Relaxed structures: amorphous SiO2/HfO2 with an oxide layer of 75% Na and 25% Al

Each slab has the added oxide between SiO2 below and HfO2 above. Learned potentials melted, quenched and relaxed it. DFT then relaxed only its middle, for up to 12 steps.

A slab (Al2Hf24Na6O102Si24), relaxed in r2SCAN:
158
Lattice="10.5 0 0 0 10.5 0 0 0 28" pbc="T T F"
O 8.869 8.301 5.241
O 10.175 5.834 5.362
O 0.759 0.532 5.499
O 0.396 3.266 5.544
O 6.502 7.397 5.488
O 6.655 10.052 5.491
O 6.299 2.237 5.628
O 8.28 4 5.643
O 0.887 8.255 5.803
Si 10.03 7.358 5.929
Si 7.415 8.677 5.885
Si 9.808 4.388 6.037
O 5.803 4.938 6.04
Si 6.811 3.659 6.234
Si 0.844 1.93 6.349
Si 6.358 0.833 6.472
Si 0.954 9.727 6.484
Si 6.037 6.415 6.683
O 2.39 1.992 6.912
O 4.859 0.7 7.188
O 2.43 9.941 7.152
O 4.779 7.23 7.325
O 7.738 0.859 7.371
O 10.222 1.77 7.549
O 9.678 7.114 7.492
O 7.6 8.695 7.528
O 10.159 9.803 7.506
Si 3.263 0.778 7.623
O 9.866 4.404 7.652
O 6.827 3.411 7.831
O 7.197 6.24 7.842
Si 9.21 0.554 8.018
Si 8.287 7.394 8.26
O 2.878 5.903 8.393
O 4.265 3.652 8.65
Si 3.914 7.117 8.668
O 1.582 3.778 8.905
Si 0.02 4.128 9.117
Si 5.741 4.4 9.093
O 3.2 0.892 9.222
Si 2.988 4.506 9.185
O 3.186 8.382 9.302
O 5.104 6.024 9.391
O 8.8 0.098 9.544
O 8.353 7.891 9.779
Na 7.601 2.237 9.915
O 9.99 2.822 9.995
O 10.245 5.358 10.144
O 6.356 9.716 10.272
O 6.586 4.102 10.373
Si 7.991 9.388 10.371
O 0.8 7.612 10.649
Si 2.245 8.306 10.649
Si 2.747 0.713 10.745
O 3.121 4.811 10.77
O 1.895 9.838 11.021
O 1.77 1.916 11.165
Si 0.195 2.291 11.396
Si 0.11 6.316 11.444
Si 5.723 0.005 11.559
O 4.102 0.344 11.597
O 3.216 7.438 11.621
O 6.568 1.341 11.76
Na 7.723 5.252 11.936
O 8.329 9.32 11.912
O 9.873 1.018 12.006
Si 2.955 5.859 11.972
O 1.382 5.732 12.351
O 9.463 6.643 12.451
O 4.55 2.956 12.645
O 10.319 3.227 12.648
Na 0.024 9.373 12.793
O 5.787 9.619 12.951
Al 6.172 2.357 13.167
O 3.95 5.552 13.192
Si 9.373 1.806 13.437
Al 7.554 9.483 13.491
O 7.971 2.769 13.567
Si 4.425 4.068 13.777
O 8.536 0.379 14.043
O 6.04 4.245 14.128
Hf 3.926 10.345 14.11
O 2.628 1.262 14.178
Na 0.733 4.588 14.209
O 7.541 7.969 14.332
O 2.455 8.925 14.348
O 5.569 1.327 14.509
O 10.418 1.741 14.72
Na 5.561 6.747 14.698
O 9.265 5.072 15.048
O 3.494 3.792 15.074
O 9.981 8.967 15.318
Hf 7.706 3.853 15.402
Hf 8.946 7.075 15.376
Hf 1.881 1.952 15.849
Hf 1.428 8.792 16.021
O 4.254 10.128 15.979
Hf 9.309 0.475 16.073
O 7.178 5.761 16.078
O 0.556 6.797 16.242
O 7.241 10.341 16.222
O 8.508 2.332 16.396
O 4.14 6.05 16.366
O 1.049 3.72 16.522
O 0.991 0.274 16.56
Hf 5.459 1.104 16.585
O 5.947 3.184 16.668
Hf 4.215 4.128 17.037
O 3.544 2.136 17.053
O 8.435 7.733 17.262
Hf 0.599 5.311 17.534
O 2.551 8.332 17.596
Hf 7.343 9.399 17.932
Hf 7.29 6.203 17.967
Hf 3.991 7.107 18.009
O 5.916 7.82 18.017
O 9.05 10.454 18.183
O 9.158 5.155 18.318
O 2.468 5.332 18.335
O 5.81 0.144 18.379
O 5.521 5.222 18.422
Na 8.65 2.585 18.556
O 0.453 1.38 20.043
O 3.957 1.375 20.042
O 7.461 1.379 20.046
O 0.457 6.63 20.055
O 3.959 6.625 20.051
O 7.464 6.628 20.05
O 3.956 4.099 20.24
O 7.462 4.102 20.245
O 3.962 9.348 20.236
O 0.461 9.35 20.242
O 7.465 9.351 20.24
O 0.46 4.103 20.25
Hf 2.209 5.217 20.538
Hf 5.709 5.216 20.531
Hf 9.211 5.219 20.539
Hf 2.211 10.465 20.522
Hf 5.713 10.466 20.526
Hf 9.212 10.47 20.528
Hf 0.458 2.628 21.632
Hf 3.957 2.628 21.628
Hf 7.459 2.63 21.632
Hf 0.461 7.884 21.637
Hf 3.962 7.882 21.632
Hf 7.464 7.882 21.633
O 2.207 1.334 21.993
O 5.708 1.335 21.998
O 9.209 1.337 22.003
O 2.211 6.589 22.009
O 5.714 6.586 22.003
O 9.21 6.589 22.012
O 2.211 3.776 22.065
O 5.706 3.776 22.055
O 9.208 3.779 22.065
O 2.214 9.031 22.056
O 5.712 9.028 22.054
O 9.212 9.033 22.06

A slab (Al2Hf24Na6O102Si24), relaxed in r2SCAN:
158
Lattice="10.5 0 0 0 10.5 0 0 0 28" pbc="T T F"
O 4.819 0.511 5.109
O 2.461 5.691 5.273
O 5.513 8.206 5.261
O 10.147 10.12 5.349
O 2.208 0.648 5.437
O 5.112 5.533 5.45
O 7.657 6.452 5.414
O 1.726 8.403 5.376
O 7.354 10.024 5.377
O 3.628 3.132 5.463
O 10.402 6.494 5.643
Si 5.764 9.775 5.704
Si 3.611 1.467 5.786
Si 3.704 4.766 5.876
Si 6.106 6.777 5.853
Si 1.471 6.856 5.911
Si 1.202 9.896 5.856
Si 8.765 9.824 6.194
Si 8.962 6.721 6.385
O 8.879 8.307 6.79
O 5.441 9.821 7.311
O 8.666 0.412 7.383
O 3.866 1.414 7.386
O 8.414 3.063 7.531
O 3.632 4.993 7.496
O 1.766 6.825 7.52
O 6.324 6.992 7.458
O 1.096 9.805 7.46
O 8.94 5.704 7.665
Si 5.03 0.634 8.203
Si 7.987 1.631 8.18
O 6.371 1.542 8.253
Si 3.048 6.274 8.341
Si 8.961 4.293 8.461
O 4.09 7.516 8.539
O 0.04 3.918 8.822
Si 5.595 7.037 8.851
O 0.746 1.351 8.997
Si 1.197 10.295 8.952
O 5.544 5.471 9.277
O 2.685 10.111 9.469
O 8.536 1.576 9.725
Si 0.879 2.809 9.685
O 7.927 4.362 9.747
O 4.801 0.452 9.769
O 2.472 3.148 9.768
O 2.563 5.922 9.873
O 0.284 9.342 9.935
O 6.279 7.774 10.108
Si 6.402 4.598 10.326
O 5.372 3.332 10.514
Si 3.497 0.12 10.827
Si 3.748 3.101 10.826
Na 0.331 6.884 10.768
O 0.009 2.74 11.077
Si 9.197 1.745 11.192
O 3.574 1.663 11.542
Si 3.002 5.861 11.498
Si 0.453 9.78 11.52
O 6.626 5.607 11.621
Si 5.912 7.092 11.57
O 4.324 6.815 11.683
O 9.783 0.359 11.784
O 3.437 4.318 11.848
O 4.315 9.554 11.774
O 1.952 10.28 11.789
O 8.11 2.164 12.301
O 1.818 6.368 12.392
O 0.022 8.552 12.479
O 6.402 8.213 12.647
O 6.173 0.45 12.975
Si 5.41 9.522 12.962
Na 2.615 8.416 13.114
Si 7.42 1.366 13.584
Na 4.524 2.183 13.611
Hf 9.348 9.036 14.097
O 8.403 0.304 14.285
O 4.604 9.216 14.299
O 6.837 2.517 14.512
Na 1.569 5.89 14.918
O 3.803 6.459 15.082
O 8.877 7.491 15.145
O 4.443 3.405 15.352
O 0.04 9.423 15.478
Na 8.032 5.343 15.809
Al 4.217 4.998 15.998
Hf 4.354 8.124 15.989
Na 9.797 1.017 16.445
Hf 6.068 2.763 16.424
O 6.077 0.814 16.631
O 5.859 5.155 16.695
O 2.958 9.228 16.718
O 2.669 4.794 16.9
O 6.104 8.332 16.859
O 0.916 6.913 17.012
Hf 9.815 8.08 16.988
O 7.906 3.192 17.174
O 0.303 2.948 17.522
O 8.278 6.686 17.624
O 8.486 9.826 17.672
O 4.172 6.874 17.887
O 4.413 2.865 18.023
O 0.618 9.982 17.983
Hf 6.464 9.989 18.049
Hf 2.113 3.241 18.074
Hf 6.287 6.545 18.219
Hf 2.295 6.429 18.382
Hf 2.54 9.87 18.507
O 4.522 10.428 18.692
Hf 9.075 3.24 18.782
O 2.399 1.408 19.199
O 9.891 4.932 19.246
O 9.796 7.94 19.151
Al 8.937 6.362 19.31
Hf 9.64 10.028 19.298
O 6.594 1.237 19.424
O 9.666 1.447 19.393
O 2.021 4.691 19.382
O 7.14 5.106 19.394
O 2.075 8.178 19.407
O 6.742 8.248 19.395
Hf 4.588 1.745 19.529
O 3.165 3.002 21.028
O 8.417 3.002 21.046
O 3.16 6.5 21.027
O 8.413 6.506 21.045
O 3.166 10.015 21.029
O 8.421 10.012 21.046
O 0.635 3.002 21.232
O 5.891 3.004 21.238
O 0.632 6.501 21.228
O 5.887 6.506 21.232
O 0.638 10.004 21.233
O 5.892 10.007 21.237
Hf 1.752 1.254 21.514
Hf 7.007 1.255 21.531
Hf 1.749 4.752 21.511
Hf 7.003 4.755 21.528
Hf 1.747 8.253 21.51
Hf 7.002 8.255 21.529
Hf 4.412 3.003 22.618
Hf 9.669 3 22.628
Hf 4.411 6.503 22.616
Hf 9.667 6.5 22.627
Hf 4.415 10.007 22.617
Hf 9.671 10.002 22.629
O 0.319 1.251 23.049
O 3.121 1.259 22.989
O 8.375 1.254 23.007
O 0.314 4.751 23.046
O 3.118 4.755 22.985
O 5.557 4.757 23.046
O 8.371 4.753 23.002
O 0.315 8.248 23.044
O 3.118 8.256 22.979
O 5.557 8.254 23.047
O 8.372 8.255 23.002
O 5.561 1.254 23.051

A slab (Al2Hf24Na6O102Si24), relaxed in r2SCAN:
158
Lattice="10.5 0 0 0 10.5 0 0 0 28" pbc="T T F"
O 3.032 5.545 5.179
O 1.016 7.548 5.214
O 3.666 2.724 5.256
O 10.329 9.98 5.404
O 8.821 7.913 5.48
O 4.324 0.111 5.641
O 6.169 8.656 5.604
O 1.853 0.997 5.787
O 6.963 6.157 5.844
O 3.54 8.05 5.842
O 9.912 2.078 5.9
Si 3.625 4.202 5.946
Si 2.386 6.914 5.861
Si 10.304 8.427 5.882
Si 3.38 1.358 6.108
Si 7.364 7.682 6.148
Si 0.332 0.782 6.223
Si 4.714 9.126 6.185
O 7.902 3.769 6.332
O 5.187 4.408 6.313
O 10.488 4.592 6.624
Si 6.7 4.818 6.69
Si 9.413 3.357 6.768
O 2.556 3.998 7.169
O 1.871 6.428 7.345
O 10.494 8.426 7.513
Si 1.29 4.928 7.581
O 3.558 1.579 7.715
O 7.48 7.823 7.747
O 0.295 0.471 7.826
O 4.841 9.188 7.787
O 6.284 1.469 8.106
O 9.469 2.91 8.329
O 6.757 5.049 8.301
Si 4.912 1.982 8.602
Si 10.331 9.633 8.602
O 4.723 3.605 8.929
O 0.958 4.608 9.105
O 4.823 6.62 9.13
O 8.749 9.674 9.122
Si 4.901 8.307 9.169
Si 7.803 8.335 9.202
Si 5.43 5.05 9.282
Si 10.307 3.562 9.608
O 8.567 7.117 9.874
O 6.353 8.694 9.864
O 0.659 9.199 9.91
O 3.686 8.97 10.02
Na 7.024 0.637 10.121
O 4.857 1.7 10.289
O 9.354 4.567 10.446
O 0.645 2.49 10.525
O 5.391 4.626 10.889
Si 9.2 6.116 10.96
Si 4.738 3.085 11.181
O 0.195 6.81 11.224
O 2.439 0.627 11.395
Si 0.483 8.444 11.361
Si 3.141 9.634 11.406
O 3.106 3.219 11.512
Si 1.837 2.134 11.621
Na 2.007 5.535 12.04
O 1.995 8.609 11.982
O 8.21 6.093 12.188
O 9.834 9.091 12.224
O 4.41 9.526 12.382
O 5.626 2.679 12.504
O 7.125 10.073 12.479
O 9.402 1.238 13.028
O 1.2 2.422 13.099
Al 8.774 10.128 13.13
Si 5.774 9.649 13.264
O 9.588 3.998 13.393
Al 8.34 5.183 13.626
Si 10.125 2.495 13.705
Si 6.18 2.948 13.981
O 6.038 8.202 14.012
O 1.636 6.37 14.059
O 6.806 4.492 14.218
O 5.366 0.203 14.401
O 7.31 2.019 14.701
O 8.815 6.441 14.801
Na 3.09 8.021 14.829
O 8.79 9.384 14.804
O 5.009 3.029 15.107
O 10.072 2.421 15.334
Hf 0.329 6.343 15.359
Hf 7.333 7.871 15.46
Na 2.829 3.258 15.839
Hf 6.172 0.833 16.094
O 0.725 8.05 16.274
Hf 6.126 4.35 16.355
Hf 9.985 9.607 16.479
O 0.935 0.373 16.616
O 0.982 4.912 16.557
O 6.481 6.419 16.571
O 6.4 9.335 16.671
Hf 8.752 2.567 16.809
O 8.267 0.519 16.963
O 4.394 0.689 17.029
O 8.192 4.543 16.95
O 4.35 4.806 17.056
O 6.615 2.572 17.239
O 8.679 7.973 17.263
O 3.788 7.925 17.632
O 10.132 2.636 18.243
O 2.217 2.718 18.201
Hf 4.451 9.705 18.248
Hf 7.903 6.18 18.334
Hf 1.103 1.118 18.414
Hf 0.987 4.337 18.387
Hf 4.51 6.249 18.402
Hf 7.722 9.436 18.46
Na 4.552 2.599 18.663
Na 1.39 7.939 18.714
O 9.845 10.013 18.74
O 6.564 7.813 18.833
O 6.245 5.158 18.934
O 6.158 0.02 19.019
O 2.671 5.436 18.988
O 9.754 5.406 18.958
O 2.643 10.294 18.977
O 0.976 1.322 20.608
O 4.483 1.324 20.603
O 7.986 1.318 20.612
O 0.972 6.57 20.608
O 4.481 6.569 20.604
O 7.977 6.568 20.608
O 0.976 4.045 20.796
O 4.479 4.048 20.797
O 7.976 4.041 20.797
O 0.98 9.297 20.799
O 4.484 9.299 20.788
O 7.986 9.294 20.799
Hf 2.727 5.165 21.09
Hf 6.23 5.165 21.091
Hf 9.725 5.164 21.09
Hf 2.733 10.417 21.086
Hf 6.237 10.417 21.086
Hf 9.733 10.417 21.097
Hf 0.978 2.581 22.189
Hf 4.48 2.582 22.186
Hf 7.979 2.58 22.192
Hf 0.977 7.831 22.188
Hf 4.48 7.834 22.181
Hf 7.979 7.829 22.19
O 2.735 1.293 22.553
O 6.231 1.293 22.555
O 9.733 1.292 22.569
O 2.728 3.733 22.617
O 6.228 3.734 22.621
O 9.727 3.732 22.617
O 2.728 6.545 22.554
O 6.23 6.543 22.56
O 9.727 6.54 22.56
O 2.733 8.984 22.611
O 6.228 8.985 22.611
O 9.73 8.982 22.624

A slab (Al2Hf24Na6O102Si24), relaxed in r2SCAN:
158
Lattice="10.5 0 0 0 10.5 0 0 0 28" pbc="T T F"
O 9.397 2.346 5.165
O 0.727 4.237 5.199
O 8.346 4.826 5.172
O 1.41 1.772 5.635
Si 9.644 3.925 5.567
O 10.32 10.194 5.656
O 3.377 3.662 5.843
O 6.551 6.678 5.779
Si 10.37 1.303 5.952
Si 1.814 3.294 6.045
O 2.364 9.515 6.16
Si 7.235 5.285 6.289
O 6.019 4.172 6.434
O 4.699 8.564 6.384
Si 0.819 9.331 6.611
O 4.219 6.012 6.704
Si 4.443 4.417 6.827
Si 5.361 7.169 6.771
O 0.429 7.787 6.939
O 9.6 4.135 7.154
Si 3.451 9.07 7.288
O 9.992 1.498 7.533
O 1.483 3.366 7.643
O 7.773 5.666 7.798
O 2.749 7.837 8.126
O 0.869 9.965 8.111
Si 0.24 4.218 8.273
Si 1.226 7.245 8.288
O 5.928 7.349 8.299
O 4.053 10.207 8.291
O 4.112 3.984 8.351
O 0.948 5.666 8.384
Si 10.428 0.563 8.786
Si 7.221 6.657 8.952
O 6.58 10.032 9.209
O 9.092 10.405 9.328
O 8.196 7.881 9.363
O 9.903 3.867 9.601
O 0.644 7.773 9.691
Si 5.02 10.091 9.667
Si 3.593 4.183 9.865
Si 7.952 9.423 9.857
O 0.66 1.355 9.951
O 2.089 3.602 10.095
O 6.836 5.76 10.24
O 3.535 5.743 10.333
O 4.873 0.971 10.513
O 4.829 8.926 10.799
Si 1.378 2.392 10.932
O 4.529 3.35 10.888
Si 9.9 4.295 11.165
Si 0.476 7.318 11.236
Na 6.973 2.234 11.316
O 0.013 5.745 11.353
O 7.946 9.554 11.451
Si 4.133 1.925 11.628
O 2.543 1.625 11.696
O 8.357 4.228 11.696
Si 7.321 5.532 11.78
Si 3.215 6.31 11.819
O 0.271 3.126 11.888
O 1.986 7.293 11.855
O 9.987 8.3 11.934
O 8.013 6.829 12.329
O 4.535 7.114 12.512
Si 5.053 8.776 12.455
Si 8.434 8.431 12.639
O 6.099 4.988 12.682
O 3.427 5.126 12.939
O 4.726 1.855 13.078
O 6.493 8.662 13.116
O 4.024 9.657 13.267
Si 4.88 5.674 13.535
O 8.866 8.761 14.137
Al 4.01 0.646 14.331
Na 0.243 5.101 14.695
Na 7.23 10.175 14.789
O 2.425 0.67 15.034
O 5.214 5.928 15.013
O 1.172 7.132 15.02
Na 7.088 7.318 14.975
Na 2.831 8.529 15.215
O 5.42 0.749 15.302
O 8.999 6.378 15.38
Na 6.016 3.013 15.458
Al 10.12 7.824 15.504
O 9.978 9.349 16.592
O 0.21 4.51 16.871
O 6.979 4.567 16.911
Hf 2.068 0.736 17.046
O 0.102 1.586 17.045
O 7.253 1.841 17.031
O 3.532 4.667 16.983
O 7.136 9.828 17.015
O 3.709 9.873 16.994
O 3.716 1.951 17.096
O 6.963 7.085 17.126
O 3.548 7.173 17.057
Hf 8.725 5.811 17.308
O 0.032 7.005 17.281
Hf 5.397 0.543 17.372
Hf 5.256 5.83 17.373
Hf 1.818 5.863 17.383
Hf 8.85 0.491 17.466
O 1.68 9.651 18.374
Hf 0.132 3.174 18.474
Hf 7.109 3.224 18.55
Hf 3.569 3.303 18.583
Hf 0.028 8.49 18.598
Hf 3.555 8.523 18.557
Hf 7.059 8.468 18.603
O 8.87 4.304 18.69
O 1.806 4.434 18.836
O 5.337 4.393 18.806
O 5.348 9.604 18.849
O 1.886 1.894 18.921
O 8.877 1.835 19.029
O 5.423 1.86 18.997
O 5.268 7.093 19.021
O 8.739 7.093 19.008
O 1.853 7.154 19.033
O 8.852 9.662 18.952
O 0.08 3.016 20.683
O 3.586 3.012 20.68
O 7.086 3.014 20.681
O 0.078 8.267 20.695
O 3.585 8.264 20.693
O 7.087 8.266 20.694
O 0.087 0.487 20.881
O 3.587 0.485 20.878
O 7.088 0.485 20.881
O 0.088 5.74 20.888
O 3.588 5.738 20.884
O 7.089 5.739 20.886
Hf 1.837 1.601 21.164
Hf 5.339 1.6 21.164
Hf 8.837 1.603 21.166
Hf 1.838 6.853 21.178
Hf 5.34 6.852 21.177
Hf 8.837 6.856 21.181
Hf 0.088 4.264 22.27
Hf 3.588 4.263 22.267
Hf 7.089 4.263 22.269
Hf 0.086 9.52 22.276
Hf 3.588 9.519 22.273
Hf 7.088 9.518 22.276
O 1.837 2.97 22.635
O 5.337 2.969 22.636
O 8.836 2.971 22.641
O 1.835 8.224 22.648
O 5.337 8.223 22.649
O 1.839 0.166 22.695
O 5.336 0.165 22.696
O 8.838 0.167 22.698
O 1.841 5.411 22.701
O 5.338 5.41 22.7
O 8.839 5.412 22.702
O 8.835 8.224 22.656

A slab (Al2Hf24Na6O102Si24), relaxed in r2SCAN:
158
Lattice="10.5 0 0 0 10.5 0 0 0 28" pbc="T T F"
O 9.19 0.723 5.181
O 6.332 1.3 5.16
O 3.861 0.31 5.323
O 1.359 10.039 5.407
O 3.289 8.157 5.587
O 3.444 5.372 5.74
Si 7.74 1.018 5.934
Si 4.929 1.329 6.014
Si 2.856 9.693 5.969
Si 10.483 0.13 6.052
O 4.402 2.863 6.094
Si 3.821 6.833 6.366
O 5.456 6.79 6.383
O 1.947 3.514 6.739
Si 3.469 4.04 6.689
O 7.414 4.981 6.653
O 8.003 7.577 6.749
O 7.447 10.14 6.716
O 0.426 1.409 6.922
O 7.867 2.301 6.921
O 9.841 3.925 6.887
O 9.927 9.384 6.925
Si 6.879 6.454 7.078
Si 0.567 2.962 7.313
Si 8.284 3.799 7.349
Si 8.409 9.022 7.354
O 5.157 0.792 7.547
O 3.045 9.826 7.6
O 3.082 6.84 7.844
O 3.98 4.497 8.194
O 5.314 8.679 8.367
Si 4.472 10.071 8.373
O 6.716 6.516 8.697
O 0.556 2.949 8.931
O 8.104 3.951 8.941
O 8.279 9.181 8.946
Si 3.26 5.754 9.053
Si 5.621 7.473 9.415
Na 10.304 5.007 9.858
O 1.971 5.487 9.874
O 4.279 10.473 9.932
O 4.43 6.552 9.982
Si 0.903 2.271 10.432
Si 7.609 3.625 10.444
Si 7.857 8.808 10.429
O 10.368 0.961 10.486
O 6.01 3.834 10.542
O 2.399 1.603 10.62
O 6.354 8.205 10.668
O 8.02 2.134 10.817
O 8.835 7.659 11.007
Si 3.7 0.828 11.197
O 7.993 10.195 11.181
Si 8.987 0.96 11.301
O 0.544 3.328 11.543
O 8.401 4.556 11.532
O 4.84 1.844 11.771
Si 5.274 3.398 11.95
Na 1.35 5.555 12.034
Na 4.943 6.697 12.308
O 3.993 4.252 12.364
O 3.424 10.321 12.468
Si 8.753 7.337 12.599
O 9.305 0.864 12.91
O 6.475 3.764 13.022
O 7.445 6.344 13.027
Si 7.807 4.713 13.088
O 10.034 6.627 13.133
O 8.317 8.746 13.374
O 2.706 6.293 13.659
O 6.896 0.587 13.802
Na 0.133 2.844 13.759
Si 8.361 10.345 13.806
Al 3.32 4.675 13.923
O 4.438 8.199 13.901
Si 3.653 9.602 13.915
O 8.662 4.352 14.401
O 2.241 9.411 14.729
O 2.035 3.839 14.759
Na 0.826 6.804 14.783
O 4.618 0.006 14.92
Si 5.858 1.091 14.95
O 4.713 5.368 14.925
Al 3.706 6.946 14.993
O 5.27 2.551 15.072
Na 8.174 7.136 15.095
O 8.994 10.304 15.268
O 2.639 6.139 16.312
O 6.523 0.602 16.387
Hf 5.495 4.227 16.405
O 7.145 5.653 16.407
O 0.017 5.52 16.479
O 3.844 8.153 16.527
O 10.448 2.967 16.553
Hf 8.8 4.367 16.645
O 0.046 8.144 16.578
O 7.205 3.095 16.663
Hf 1.703 4.235 16.677
Hf 1.873 9.32 16.709
O 7.128 8.48 16.797
O 3.614 3.492 16.971
Hf 9.043 9.508 17.068
Hf 5.249 9.597 17.139
O 0.456 0.097 17.299
O 3.26 0.179 17.266
O 5.185 5.731 17.949
Hf 3.435 6.737 18.144
Hf 6.999 6.857 18.103
Hf 7.027 1.76 18.172
Hf 10.405 1.802 18.185
Hf 3.716 1.896 18.226
Hf 0.063 6.743 18.164
O 8.667 0.542 18.265
O 8.769 5.718 18.286
O 1.771 2.67 18.543
O 1.754 5.539 18.51
O 1.881 8.219 18.52
O 5.372 0.511 18.56
O 5.423 3.042 18.627
O 8.804 3.05 18.627
O 5.3 8.215 18.662
O 8.908 8.195 18.668
O 0.073 1.82 20.293
O 3.57 1.821 20.294
O 7.072 1.82 20.294
O 0.074 7.071 20.297
O 3.571 7.07 20.298
O 7.069 7.072 20.298
O 0.071 4.342 20.486
O 3.571 4.343 20.49
O 7.072 4.343 20.488
O 0.071 9.592 20.488
O 3.574 9.595 20.487
O 7.07 9.592 20.491
Hf 1.82 3.224 20.778
Hf 5.321 3.225 20.778
Hf 8.821 3.224 20.778
Hf 1.822 8.475 20.781
Hf 5.32 8.473 20.784
Hf 8.821 8.474 20.782
Hf 0.072 0.559 21.874
Hf 3.573 0.559 21.876
Hf 7.072 0.558 21.877
Hf 0.072 5.808 21.876
Hf 3.571 5.809 21.879
Hf 7.071 5.808 21.877
O 5.322 1.843 22.246
O 8.821 1.844 22.247
O 1.82 1.848 22.251
O 1.818 4.657 22.305
O 5.322 4.653 22.307
O 8.822 4.655 22.305
O 1.821 7.099 22.254
O 5.318 7.094 22.253
O 8.821 7.095 22.251
O 1.823 9.909 22.304
O 5.32 9.902 22.312
O 8.822 9.905 22.309

A slab (Al2Hf24Na6O102Si24), relaxed in r2SCAN:
158
Lattice="10.5 0 0 0 10.5 0 0 0 28" pbc="T T F"
O 3.067 4.83 5.133
O 4.667 7.1 5.201
O 5.625 4.54 5.253
O 2.52 8.545 5.328
O 5.421 1.825 5.513
O 1.335 2.779 5.542
Si 4.436 5.567 5.647
O 4.965 9.688 5.645
O 0.708 10.421 5.585
O 0.04 7.7 5.662
O 9.241 5.176 5.773
Si 4.02 8.399 5.937
O 3.071 0.876 6.034
O 7.597 3.036 6.012
Si 1.106 8.886 6.045
Si 1.522 1.25 6.148
Si 5.995 3.208 6.117
Si 2.011 4.146 6.175
Si 4.64 0.647 6.279
Si 10.241 6.297 6.441
O 1.077 5.396 6.629
Si 8.636 4.002 6.742
O 4.352 5.691 7.268
O 9.753 3.099 7.483
O 2.792 3.655 7.528
O 5.402 3.393 7.642
O 3.855 8.33 7.567
O 1.115 1.322 7.693
O 1.316 8.785 7.672
O 5.012 0.699 7.863
O 7.817 4.798 7.899
O 9.558 6.74 7.86
Si 4.153 4.334 8.127
Si 10.461 2.067 8.501
Si 2.661 8.774 8.589
Si 8.626 5.834 8.828
O 3.022 10.205 9.25
Si 4.383 0.587 9.318
O 9.565 1.01 9.394
O 0.746 2.986 9.615
O 4.144 4.784 9.654
O 9.487 4.891 9.807
O 7.703 6.768 9.781
O 2.531 7.7 9.788
O 3.986 2.046 9.915
O 5.437 10.437 10.381
Si 9.744 0.446 10.962
O 10.155 9.372 11.041
Si 0.878 2.829 11.211
Si 4.483 5.136 11.188
Si 9.786 5.305 11.326
O 0.016 6.718 11.33
O 5.859 5.927 11.408
Si 7.291 6.637 11.351
Si 2.893 7.666 11.375
Si 3.784 2.38 11.503
O 0.502 1.316 11.561
O 3.32 6.122 11.746
O 4.112 8.671 11.68
O 2.365 3.073 11.753
O 8.529 0.83 11.943
O 4.767 3.655 11.876
Si 4.84 10.089 11.865
O 0.02 4.018 11.992
O 8.322 5.534 12.064
O 7.357 8.062 12.072
Si 0.101 8.195 12.117
O 4.034 0.973 12.27
O 1.727 8.252 12.298
Na 7.035 3.031 12.375
O 5.801 9.848 13.117
O 9.854 8.131 13.479
Si 7.026 8.796 13.518
Al 8.799 0.862 13.74
O 8.085 2.39 14.21
Na 9.257 6.243 14.266
O 7.941 9.873 14.281
O 10.334 0.701 14.442
O 6.529 7.622 14.503
O 2.347 2.013 14.797
O 5.409 2.827 14.792
Na 0.92 3.869 14.854
Na 6.034 0.484 15.209
O 7.875 5.173 15.525
Na 9.872 9.109 15.524
Al 1.061 1.075 15.567
Hf 7.155 3.241 15.748
Hf 3.762 2.8 15.873
O 2.836 4.636 16.011
O 0.14 5.809 16.037
Na 3.308 9.071 16.035
Hf 6.372 6.478 16.168
O 4.248 0.797 16.494
O 1.319 10.107 16.503
O 7.126 1.563 16.834
O 5.635 4.614 16.752
O 4.65 7.296 16.833
O 0.687 2.206 16.862
O 7.953 7.148 17.173
Hf 1.841 5.75 17.295
Hf 9.243 5.412 17.382
O 8.412 3.635 17.555
O 1.53 7.678 17.653
O 3.648 2.837 18.03
O 0.582 4.512 18.221
Hf 1.191 9.454 18.339
Hf 4.215 0.795 18.415
O 9.666 9.251 18.43
O 3.421 9.37 18.38
Hf 7.647 2.067 18.666
Hf 0.812 2.545 18.719
Hf 4.846 4.438 18.656
O 6.292 8.659 18.738
Hf 4.585 7.75 18.77
O 3.17 5.896 18.94
Hf 8.183 8.11 19.001
O 2.2 0.94 19.108
O 6.083 0.758 19.189
O 9.637 1.576 19.185
O 6.236 3.295 19.245
O 5.937 6.112 19.171
O 9.364 6.395 19.155
O 0.879 4.571 20.795
O 4.376 4.569 20.796
O 7.876 4.57 20.794
O 0.877 9.821 20.793
O 4.376 9.819 20.794
O 7.878 9.82 20.792
O 0.879 1.848 20.988
O 4.378 1.847 20.989
O 7.877 1.847 20.987
O 0.878 7.097 20.988
O 4.378 7.096 20.991
O 7.879 7.096 20.987
Hf 2.627 0.734 21.278
Hf 6.127 0.734 21.277
Hf 9.628 0.735 21.276
Hf 2.627 5.983 21.28
Hf 6.127 5.983 21.279
Hf 9.628 5.984 21.279
Hf 0.878 3.319 22.377
Hf 4.378 3.319 22.379
Hf 7.878 3.319 22.378
Hf 0.878 8.571 22.378
Hf 4.379 8.569 22.379
Hf 7.878 8.569 22.375
O 9.626 9.864 22.749
O 2.629 2.172 22.802
O 6.128 2.174 22.802
O 9.627 2.172 22.801
O 2.625 4.614 22.755
O 6.127 4.615 22.754
O 9.627 4.613 22.751
O 2.628 7.423 22.804
O 6.129 7.425 22.801
O 9.628 7.423 22.803
O 2.626 9.864 22.752
O 6.128 9.865 22.751
